Relaxed crystal structures

Y6Bi5Te (C2/m), relaxed in r2SCAN+rVV10:
{"group": "C2/m", "cell": {"a": 7.675, "b": 13.306, "c": 7.675, "beta": 109.44}, "sites": [["Y", "4i", 0.2476, 0, 0.7518], ["Y", "8j", 0.2478, 0.1682, 0.2481], ["Bi", "2a", 0, 0, 0], ["Bi", "4g", 0, 0.3345, 0], ["Bi", "4h", 0, 0.1669, 0.5], ["Te", "2d", 0, 0.5, 0.5]]}

Sc6As5Te (C2/m), relaxed in r2SCAN+rVV10:
{"group": "C2/m", "cell": {"a": 6.774, "b": 11.709, "c": 6.764, "beta": 109.52}, "sites": [["Sc", "4i", 0.2351, 0, 0.7571], ["Sc", "8j", 0.2377, 0.1754, 0.2403], ["As", "2a", 0, 0, 0], ["As", "4g", 0, 0.3386, 0], ["As", "4h", 0, 0.1674, 0.5], ["Te", "2d", 0, 0.5, 0.5]]}

Sc6As5Se (C2/m), relaxed in r2SCAN+rVV10:
{"group": "C2/m", "cell": {"a": 6.683, "b": 11.567, "c": 6.679, "beta": 109.48}, "sites": [["Sc", "4i", 0.2449, 0, 0.7533], ["Sc", "8j", 0.2457, 0.1697, 0.2465], ["As", "2a", 0, 0, 0], ["As", "4g", 0, 0.3351, 0], ["As", "4h", 0, 0.167, 0.5], ["Se", "2d", 0, 0.5, 0.5]]}

Y6Sb5Te (C2/m), relaxed in r2SCAN+rVV10:
{"group": "C2/m", "cell": {"a": 7.562, "b": 13.112, "c": 7.562, "beta": 109.45}, "sites": [["Y", "4i", 0.2449, 0, 0.7525], ["Y", "8j", 0.2456, 0.1696, 0.2462], ["Sb", "2a", 0, 0, 0], ["Sb", "4g", 0, 0.3356, 0], ["Sb", "4h", 0, 0.1671, 0.5], ["Te", "2d", 0, 0.5, 0.5]]}

Y6As5Te (C2/m), relaxed in r2SCAN+rVV10:
{"group": "C2/m", "cell": {"a": 7.182, "b": 12.426, "c": 7.174, "beta": 109.53}, "sites": [["Y", "4i", 0.2372, 0, 0.7574], ["Y", "8j", 0.2392, 0.1745, 0.2417], ["As", "2a", 0, 0, 0], ["As", "4g", 0, 0.3378, 0], ["As", "4h", 0, 0.1672, 0.5], ["Te", "2d", 0, 0.5, 0.5]]}

La6As5Te (C2/m), relaxed in r2SCAN+rVV10:
{"group": "C2/m", "cell": {"a": 7.621, "b": 13.199, "c": 7.614, "beta": 109.51}, "sites": [["La", "4i", 0.2395, 0, 0.7574], ["La", "8j", 0.2409, 0.1733, 0.2432], ["As", "2a", 0, 0, 0], ["As", "4g", 0, 0.3368, 0], ["As", "4h", 0, 0.1672, 0.5], ["Te", "2d", 0, 0.5, 0.5]]}

La6As5Te (C2/m), relaxed in PBEsol:
{"group": "C2/m", "cell": {"a": 7.542, "b": 13.064, "c": 7.537, "beta": 109.5}, "sites": [["La", "4i", 0.2401, 0, 0.7566], ["La", "8j", 0.2413, 0.1729, 0.2432], ["As", "2a", 0, 0, 0], ["As", "4g", 0, 0.337, 0], ["As", "4h", 0, 0.1673, 0.5], ["Te", "2d", 0, 0.5, 0.5]]}

Sc6Bi5Te (C2/m), relaxed in PBEsol:
{"group": "C2/m", "cell": {"a": 7.241, "b": 12.561, "c": 7.247, "beta": 109.43}, "sites": [["Sc", "4i", 0.2503, 0, 0.7513], ["Sc", "8j", 0.2499, 0.1668, 0.25], ["Bi", "2a", 0, 0, 0], ["Bi", "4g", 0, 0.3332, 0], ["Bi", "4h", 0, 0.1666, 0.5], ["Te", "2d", 0, 0.5, 0.5]]}
